Relaxed crystal structures

Gd2Tl3Sn3 (Pmmm), relaxed in r2SCAN:
{"group": "Pmmm", "cell": {"a": 4.735, "b": 4.743, "c": 9.458}, "sites": [["Gd", "2q", 0, 0, 0.2583], ["Tl", "1b", 0.5, 0, 0], ["Tl", "1d", 0.5, 0, 0.5], ["Tl", "1e", 0, 0.5, 0], ["Sn", "1g", 0, 0.5, 0.5], ["Sn", "2t", 0.5, 0.5, 0.2522]]}

MnAl2 (P4/mmm), relaxed in r2SCAN:
{"group": "P4/mmm", "cell": {"a": 2.723, "c": 6.183}, "sites": [["Mn", "1a", 0, 0, 0], ["Al", "2h", 0.5, 0.5, 0.2827]]}

WFeB (Pnma), relaxed in r2SCAN:
{"group": "Pnma", "cell": {"a": 5.798, "b": 3.145, "c": 6.885}, "sites": [["W", "4c", 0.0321, 0.25, 0.1695], ["Fe", "4c", 0.1398, 0.25, 0.5589], ["B", "4c", 0.2625, 0.25, 0.8649]]}

Mn2Sb (P4/nmm), relaxed in r2SCAN:
{"group": "P4/nmm", "origin": 2, "cell": {"a": 4.169, "c": 6.505}, "sites": [["Mn", "2a", 0.75, 0.25, 0], ["Mn", "2c", 0.25, 0.25, 0.2885], ["Sb", "2c", 0.25, 0.25, 0.7204]]}
